Relaxed crystal structures

Zn2TaN3 (Imm2), relaxed in r2SCAN:
{"group": "Imm2", "cell": {"a": 3.346, "b": 9.73, "c": 4.619}, "sites": [["Ta", "2a", 0, 0, 0], ["Zn", "4d", 0, 0.329, 0.0091], ["N", "2b", 0, 0.5, 0.7327], ["N", "4d", 0, 0.1588, 0.7571]]}

Zn2VN3 (Imm2), relaxed in r2SCAN:
{"group": "Imm2", "cell": {"a": 3.188, "b": 9.414, "c": 4.561}, "sites": [["V", "2a", 0, 0, 0], ["Zn", "4d", 0, 0.3334, 0.0078], ["N", "2b", 0, 0.5, 0.7196], ["N", "4d", 0, 0.1522, 0.7752]]}

Zn2AsN3 (Imm2), relaxed in r2SCAN:
{"group": "Imm2", "cell": {"a": 3.12, "b": 9.55, "c": 4.619}, "sites": [["As", "2a", 0, 0, 0], ["Zn", "4d", 0, 0.3312, 0.0249], ["N", "2b", 0, 0.5, 0.7386], ["N", "4d", 0, 0.1549, 0.7938]]}

MgZn2O3 (P3m1), relaxed in r2SCAN:
{"group": "P3m1", "cell": {"a": 3.225, "c": 7.865}, "sites": [["Mg", "1a", 0, 0, 0], ["O", "1a", 0, 0, 0.2507], ["Zn", "1b", "1/3", "2/3", 0.3362], ["O", "1b", "1/3", "2/3", 0.5866], ["Zn", "1c", "2/3", "1/3", 0.6705], ["O", "1c", "2/3", "1/3", 0.9212]]}
